Relaxed point defects in Al3GaO6 (Pna21)

Each is one defect in a periodic cell, named by the atoms that it adds and removes. Nearby atoms may have rearranged, and its site needn't be the most stable one. Unless it was free, the lattice is the bulk crystal's, which may come from another functional.

One interstitial Au atom (Al24AuGa8O48, charge +3), loosely relaxed in r2SCAN:
81
Lattice="4.8602 8.4033 0 4.8602 -8.4033 0 4.8602 0 -9.0203" pbc="T T T"
Al 8.174 -4.383 -8.839
O 12.263 -2.803 -8.19
O 9.761 4.292 -8.134
O 9.985 7.114 -8.138
O 9.845 -1.478 -7.951
O 7.385 -2.772 -7.94
O 12.104 -0.239 -7.857
O 7.251 -0.145 -7.939
O 5.087 1.42 -7.917
O 7.48 -5.62 -7.816
O 9.663 -4.027 -7.837
O 9.932 1.301 -7.847
O 7.563 2.905 -7.832
Ga 8.262 -7.199 -7.322
Ga 8.211 1.261 -7.314
Ga 10.627 2.88 -7.309
Ga 5.832 2.961 -7.297
Au 8.83 5.504 -6.84
Al 6.387 -1.196 -6.578
Al 8.815 -2.864 -6.506
Al 11.146 -1.194 -6.491
O 8.013 -1.404 -5.766
O 10.48 -2.712 -5.748
O 5.549 -2.731 -5.6
O 7.998 6.96 -5.568
O 8.066 -7.004 -5.469
O 8.095 -4.166 -5.461
O 5.62 0.062 -5.511
O 10.463 2.895 -5.465
O 10.464 0.066 -5.416
O 8.079 1.367 -5.433
O 5.666 2.856 -5.433
O 7.973 4.164 -5.17
Al 6.305 4.477 -4.661
Al 6.521 -4.044 -4.563
Al 8.833 -0.281 -4.638
Al 4.063 -0.016 -4.564
Al 8.839 -5.52 -4.513
Al 6.432 1.351 -4.505
Al 11.257 1.396 -4.486
Al 8.852 2.79 -4.497
Al 3.997 -2.726 -4.355
O 7.166 -5.561 -3.493
O 4.632 -1.337 -3.461
O 4.835 -4.177 -3.427
O 7.126 -2.804 -3.398
O 9.632 -1.351 -3.401
O 7.411 0.139 -3.403
O 2.575 0.25 -3.391
O 4.806 1.5 -3.441
O 5.017 4.063 -3.384
O 7.253 5.576 -3.387
O 9.702 1.62 -3.335
O 7.279 2.685 -3.242
Ga 8.838 -2.903 -2.852
Ga 6.313 -1.267 -2.814
Ga 6.489 7.196 -2.835
Ga 8.162 4.382 -2.218
Al 5.819 -5.556 -2.006
Al 8.176 1.305 -2.001
Al 5.74 2.805 -1.99
Al 3.373 1.242 -1.93
O 4.108 2.763 -1.26
O 4.087 -5.496 -1.214
O 1.724 1.411 -1.212
O 6.546 1.393 -1.174
O 6.513 -4.233 -1.005
O 1.771 -1.368 -1.024
O 6.534 -1.36 -0.981
O 4.161 -0.024 -0.967
O 8.979 0.068 -0.992
O 6.639 4.193 -1.03
O 4.165 5.593 -1.022
O 4.073 -2.878 -0.901
Al 3.272 3.964 -0.225
Al 5.732 -2.872 -0.079
Al 8.228 -1.31 -0.12
Al 0.888 0.226 -0.133
Al 5.746 0.186 -0.106
Al 5.833 5.617 -0.113
Al 3.384 -1.348 -0.028

One interstitial Au atom (Al24AuGa8O48, charge +1), loosely relaxed in r2SCAN:
81
Lattice="4.8602 8.4033 0 4.8602 -8.4033 0 4.8602 0 -9.0203" pbc="T T T"
Al 5.633 0.114 -9.003
Al 10.58 -2.857 -8.915
Al 8.161 -1.371 -8.896
Al 13.033 -1.341 -8.914
Al 10.621 5.562 -8.922
Ga 8.001 1.482 -8.718
O 10.155 1.647 -8.277
O 12.228 -2.715 -7.879
O 7.12 -0.158 -7.911
O 7.391 2.998 -7.868
O 9.797 6.977 -7.899
O 9.601 -4.041 -7.809
O 7.355 -2.724 -7.837
O 9.789 -1.491 -7.84
O 12.001 -0.159 -7.809
O 5.007 1.347 -7.79
O 9.579 4.422 -7.808
O 7.524 -5.503 -7.703
Ga 8.155 -7.146 -7.222
Ga 5.733 2.921 -7.201
Ga 10.659 3.088 -7.186
Au 9.118 1.06 -6.716
Al 6.375 -1.245 -6.455
Al 8.787 -2.931 -6.42
Al 11.212 -1.345 -6.411
Al 8.776 5.468 -6.4
O 5.59 -2.752 -5.682
O 8.022 6.962 -5.674
O 10.459 -2.824 -5.641
O 8.017 -1.444 -5.649
O 8.046 -7.066 -5.363
O 5.625 2.82 -5.355
O 8.045 -4.195 -5.327
O 5.627 -0.009 -5.344
O 10.554 2.882 -5.302
O 8.063 4.176 -5.35
O 10.505 -0.095 -5.207
O 8.063 1.32 -5.073
Al 6.406 -3.894 -4.574
Al 3.998 -0.282 -4.587
Al 8.785 -0.351 -4.456
Al 6.435 4.393 -4.534
Al 8.827 -5.556 -4.434
Al 6.391 1.33 -4.359
Al 11.256 1.345 -4.361
Al 8.817 2.866 -4.331
O 7.276 -5.776 -3.264
O 5.003 -4.328 -3.299
O 7.112 -2.842 -3.29
O 4.66 -1.363 -3.259
O 2.558 0.11 -3.318
O 4.787 1.472 -3.343
O 7.193 2.763 -3.301
O 4.97 4.004 -3.273
O 7.113 5.532 -3.284
O 9.525 -1.412 -3.226
O 7.415 0.102 -3.236
O 9.733 1.562 -3.191
Ga 3.954 -2.962 -2.696
Ga 8.808 -3.003 -2.711
Ga 6.377 -1.279 -2.715
Ga 6.392 7.112 -2.74
Al 3.352 1.334 -2.171
Al 5.767 -5.488 -1.915
Al 8.257 1.31 -1.914
Al 5.807 2.91 -1.892
O 6.588 1.399 -1.251
O 4.127 -5.599 -1.107
O 1.743 1.385 -1.057
O 4.014 2.782 -1.116
O 6.501 -4.141 -0.921
O 4.066 -2.819 -0.85
O 1.655 -1.402 -0.901
O 6.495 -1.365 -0.864
O 8.927 -0.004 -0.857
O 4.086 5.585 -0.87
O 4.054 0.086 -0.839
O 6.511 4.177 -0.809
Al 5.829 0.225 -0.15
Al 3.295 -4.436 -0.011
Al 3.233 4.157 -0.026

One interstitial Au atom (Al24AuGa8O48, charge -1), loosely relaxed in r2SCAN:
81
Lattice="4.8602 8.4033 0 4.8602 -8.4033 0 4.8602 0 -9.0203" pbc="T T T"
Al 10.598 -2.863 -9.005
Al 8.207 -1.397 -8.927
Al 10.671 5.506 -8.925
Al 13.017 -1.379 -8.765
O 7.399 -2.817 -7.878
O 7.196 -0.244 -7.858
O 9.623 4.333 -7.858
O 9.666 -4.014 -7.837
O 12.203 -2.834 -7.829
O 9.763 -1.542 -7.832
O 9.84 1.34 -7.8
O 12.3 2.772 -7.845
O 7.558 2.903 -7.798
O 11.85 -0.236 -7.657
O 9.757 6.77 -7.735
Au 5.521 1.791 -7.616
Ga 8.215 -7.244 -7.323
Ga 10.61 2.917 -7.27
Ga 8.123 1.217 -7.229
Ga 6.41 4.012 -6.787
Al 8.759 -2.898 -6.521
Al 6.339 -1.266 -6.438
Al 8.907 5.571 -6.433
Al 11.188 -1.253 -6.319
O 10.551 -2.899 -5.725
O 8.012 -1.4 -5.744
O 5.64 -2.767 -5.622
O 8.036 6.993 -5.625
O 7.979 4.244 -5.451
O 8.016 -7.017 -5.385
O 8.081 -4.141 -5.387
O 8.062 1.392 -5.371
O 10.473 2.905 -5.437
O 5.651 0.002 -5.322
O 10.445 0.025 -5.299
O 5.662 2.939 -5.308
Al 8.815 -0.313 -4.58
Al 8.823 -5.521 -4.469
Al 6.459 -3.954 -4.538
Al 3.983 -0.165 -4.547
Al 6.409 1.407 -4.425
Al 11.247 1.424 -4.421
Al 8.833 2.915 -4.427
Al 6.407 4.423 -4.284
O 9.564 -1.726 -3.724
O 7.203 -5.531 -3.434
O 4.937 -4.235 -3.372
O 4.786 1.484 -3.376
O 9.725 1.738 -3.391
O 7.188 2.855 -3.386
O 7.066 -2.779 -3.266
O 4.702 -1.267 -3.262
O 2.566 0.2 -3.318
O 7.494 0.189 -3.314
O 7.112 5.675 -3.254
O 4.948 4.021 -3.224
Ga 6.217 7.262 -2.774
Ga 8.766 -2.97 -2.699
Ga 3.963 -2.842 -2.726
Ga 6.41 -1.169 -2.7
Al 5.806 -5.482 -2.012
O 9.773 -0.116 -1.976
Al 3.464 1.246 -1.931
Al 5.866 2.871 -1.904
Al 8.409 1.118 -1.788
O 4.172 -5.651 -1.162
O 6.587 1.342 -1.196
O 1.853 1.524 -1.181
O 4.204 2.742 -1.151
O 6.582 -4.182 -0.93
O 4.121 -2.86 -0.89
O 1.738 -1.461 -0.852
O 4.148 -0.048 -0.859
O 6.582 4.165 -0.872
O 6.562 -1.365 -0.832
O 4.102 5.606 -0.85
Al 0.884 0.189 -0.419
O 8.7 0.269 -0.128
Al 3.349 3.929 -0.13
Al 3.349 -4.5 -0.022
Al 5.736 0.227 -0.008

One interstitial Au atom (Al24AuGa8O48, atomic moments summing to 0.8 μB), loosely relaxed in r2SCAN:
81
Lattice="4.8602 8.4033 0 4.8602 -8.4033 0 4.8602 0 -9.0203" pbc="T T T"
Al 8.122 -4.451 -9.01
Al 5.641 0.115 -8.996
Al 10.562 -2.875 -8.902
Al 8.15 -1.393 -8.902
Al 13.013 -1.328 -8.913
Al 10.609 5.556 -8.909
Ga 8.073 1.426 -8.575
O 10.043 1.94 -8.58
O 7.338 -2.753 -7.856
O 7.099 -0.196 -7.887
O 9.779 6.976 -7.889
O 9.588 -4.108 -7.812
O 12.2 -2.683 -7.847
O 9.724 -1.657 -7.766
O 11.995 -0.129 -7.827
O 4.999 1.336 -7.783
O 7.436 2.982 -7.842
O 9.567 4.445 -7.794
O 7.457 -5.516 -7.692
Ga 8.148 -7.125 -7.205
Ga 5.763 2.895 -7.207
Ga 10.548 2.989 -7.177
Au 9.4 0.697 -6.776
Al 8.811 -2.931 -6.44
Al 11.257 -1.409 -6.41
Al 6.376 -1.245 -6.436
Al 8.804 5.486 -6.402
O 5.601 -2.744 -5.663
O 8.055 6.983 -5.667
O 10.476 -2.853 -5.626
O 8.011 -1.466 -5.63
O 5.626 2.813 -5.367
O 8.077 4.205 -5.355
O 8.042 -7.059 -5.35
O 8.047 -4.192 -5.328
O 5.632 0.002 -5.343
O 10.526 2.874 -5.29
O 10.569 -0.161 -5.122
O 8.084 1.364 -5.122
Al 6.41 -3.902 -4.567
Al 4.014 -0.252 -4.557
Al 8.77 -0.324 -4.472
Al 6.455 4.38 -4.52
Al 8.834 -5.548 -4.434
Al 6.426 1.349 -4.389
Al 8.815 2.857 -4.374
Al 11.258 1.352 -4.344
O 4.78 1.475 -3.353
O 7.247 -5.761 -3.279
O 4.994 -4.334 -3.291
O 7.097 -2.843 -3.264
O 4.673 -1.36 -3.255
O 2.569 0.132 -3.28
O 7.416 0.11 -3.261
O 7.187 2.808 -3.331
O 4.984 4.031 -3.312
O 7.119 5.564 -3.294
O 9.498 -1.405 -3.215
O 9.734 1.551 -3.176
Ga 3.954 -2.957 -2.698
Ga 8.802 -3.011 -2.705
Ga 6.382 -1.262 -2.684
Ga 6.373 7.131 -2.748
Al 3.341 1.37 -2.131
Al 5.765 -5.482 -1.899
Al 8.287 1.306 -1.927
Al 5.792 2.929 -1.903
O 6.619 1.403 -1.314
O 3.971 2.902 -1.273
O 4.119 -5.603 -1.097
O 1.769 1.407 -1.004
O 6.49 -4.142 -0.892
O 4.061 -2.83 -0.852
O 1.641 -1.398 -0.902
O 8.936 -0.004 -0.86
O 4.061 5.603 -0.858
O 6.456 -1.332 -0.828
O 4.055 0.071 -0.842
O 6.505 4.197 -0.835
Al 5.813 0.353 -0.141
Al 3.248 4.128 -0.046

One interstitial Au atom (Al24AuGa8O48, charge +2, atomic moments summing to 1 μB), loosely relaxed in r2SCAN:
81
Lattice="4.8602 8.4033 0 4.8602 -8.4033 0 4.8602 0 -9.0203" pbc="T T T"
Al 8.173 -4.401 -8.862
O 9.855 4.131 -8.361
O 12.222 -2.84 -8.243
O 9.931 7.013 -8.068
O 7.391 -2.811 -7.958
O 9.822 -1.505 -7.936
O 7.211 -0.184 -7.92
O 5.085 1.384 -7.891
O 7.557 2.864 -7.856
O 7.497 -5.652 -7.836
O 9.661 -4.05 -7.849
O 12.097 -0.254 -7.84
O 9.927 1.262 -7.834
Ga 8.26 -7.223 -7.291
Ga 8.202 1.222 -7.318
Ga 5.83 2.945 -7.308
Ga 10.631 2.86 -7.341
Au 8.822 5.296 -6.833
Al 8.841 -2.836 -6.534
Al 6.34 -1.229 -6.522
Al 11.234 -1.181 -6.412
O 8.016 -1.392 -5.771
O 10.494 -2.695 -5.743
O 8.06 -6.951 -5.451
O 8.107 -4.129 -5.461
O 5.601 -2.702 -5.536
O 5.621 0.08 -5.486
O 10.462 2.909 -5.488
O 10.455 0.1 -5.41
O 8.08 1.383 -5.437
O 5.664 2.872 -5.441
O 7.961 7.138 -5.426
O 7.954 4.187 -5.216
Al 6.298 4.491 -4.656
Al 6.52 -4.001 -4.562
Al 8.838 -0.269 -4.648
Al 8.833 -5.489 -4.51
Al 4.048 0.031 -4.53
Al 6.437 1.37 -4.503
Al 11.256 1.428 -4.488
Al 8.86 2.818 -4.509
Al 3.995 -2.606 -4.428
O 7.149 -5.526 -3.5
O 4.813 -4.142 -3.476
O 4.816 1.521 -3.451
O 7.14 -2.787 -3.371
O 4.632 -1.291 -3.412
O 9.651 -1.325 -3.404
O 7.431 0.151 -3.398
O 5.018 4.083 -3.388
O 7.263 5.591 -3.413
O 2.56 0.31 -3.341
O 9.707 1.646 -3.331
O 7.279 2.697 -3.285
Ga 8.854 -2.874 -2.856
Ga 6.32 -1.252 -2.806
Ga 6.516 7.205 -2.84
Ga 8.208 4.422 -2.252
Al 5.824 -5.581 -2.007
Al 8.179 1.297 -1.986
Al 5.74 2.814 -2.001
Al 3.354 1.231 -1.896
O 4.081 2.754 -1.318
O 4.094 -5.505 -1.232
O 1.702 1.393 -1.179
O 6.535 1.394 -1.18
O 6.693 4.198 -1.109
O 6.509 -4.257 -1.03
O 1.744 -1.381 -1.01
O 6.521 -1.344 -0.975
O 8.961 0.046 -0.953
O 4.167 5.606 -1.038
O 4.092 -2.873 -0.91
O 4.139 -0.029 -0.933
Al 3.286 3.959 -0.237
Al 5.744 -2.888 -0.081
Al 8.211 -1.359 -0.076
Al 0.872 0.188 -0.11
Al 5.744 0.168 -0.094
Al 5.828 5.562 -0.115
Al 3.373 -1.376 -0.008

One interstitial Au atom (Al24AuGa8O48, charge +4, atomic moments summing to 0.9 μB), loosely relaxed in r2SCAN:
81
Lattice="4.8602 8.4033 0 4.8602 -8.4033 0 4.8602 0 -9.0203" pbc="T T T"
Al 8.171 -4.389 -8.831
O 12.271 -2.818 -8.17
O 9.746 4.272 -8.107
O 9.909 6.97 -8.033
O 7.37 -2.789 -7.933
O 9.828 -1.494 -7.946
O 12.094 -0.251 -7.862
O 7.2 -0.165 -7.93
O 9.922 1.286 -7.855
O 5.076 1.386 -7.907
O 9.661 -4.042 -7.838
O 12.336 2.764 -7.826
O 7.551 2.889 -7.844
Ga 8.247 -7.216 -7.312
Ga 8.198 1.245 -7.329
Ga 5.82 2.943 -7.311
Ga 10.629 2.852 -7.304
Au 8.841 5.541 -6.82
Al 8.828 -2.872 -6.51
Al 6.419 -1.193 -6.532
Al 11.125 -1.186 -6.501
O 10.494 -2.711 -5.753
O 8.038 -1.402 -5.76
O 5.552 -2.714 -5.578
O 8.018 6.965 -5.565
O 8.075 -6.999 -5.46
O 8.098 -4.165 -5.466
O 5.639 0.066 -5.497
O 10.472 2.904 -5.467
O 10.477 0.073 -5.415
O 8.095 1.388 -5.447
O 5.685 2.87 -5.446
O 8.028 4.246 -5.291
Al 6.319 4.479 -4.665
Al 6.538 -4.054 -4.553
Al 8.852 -0.268 -4.634
Al 8.851 -5.51 -4.518
Al 4.084 0.016 -4.544
Al 6.451 1.368 -4.52
Al 11.265 1.4 -4.478
Al 8.868 2.811 -4.516
Al 4.029 -2.674 -4.31
O 7.167 -5.554 -3.487
O 4.821 -4.158 -3.45
O 7.126 -2.794 -3.402
O 4.651 -1.294 -3.432
O 9.637 -1.343 -3.394
O 7.434 0.164 -3.403
O 2.579 0.251 -3.38
O 4.821 1.514 -3.445
O 5.018 4.071 -3.393
O 7.268 5.576 -3.4
O 9.702 1.627 -3.335
O 7.284 2.761 -3.329
Ga 8.843 -2.901 -2.859
Ga 6.34 -1.247 -2.817
Ga 6.491 7.192 -2.822
Ga 8.154 4.365 -2.224
Al 5.813 -5.544 -2.016
Al 8.206 1.285 -1.997
Al 5.724 2.803 -2.018
Al 3.371 1.243 -1.923
O 4.107 2.761 -1.257
O 4.077 -5.509 -1.22
O 1.719 1.429 -1.216
O 6.554 1.391 -1.215
O 6.503 -4.225 -1.007
O 1.714 -1.363 -0.988
O 6.522 -1.366 -0.977
O 8.991 0.04 -0.96
O 6.629 4.172 -1.032
O 4.155 5.578 -1.02
O 4.05 -2.883 -0.91
O 4.134 -0.029 -0.947
Al 3.258 3.952 -0.229
Al 5.703 -2.88 -0.082
Al 8.19 -1.333 -0.137
Al 5.738 0.194 -0.126
Al 0.898 0.258 -0.147
Al 5.827 5.573 -0.116
Al 3.365 -1.369 -0.016
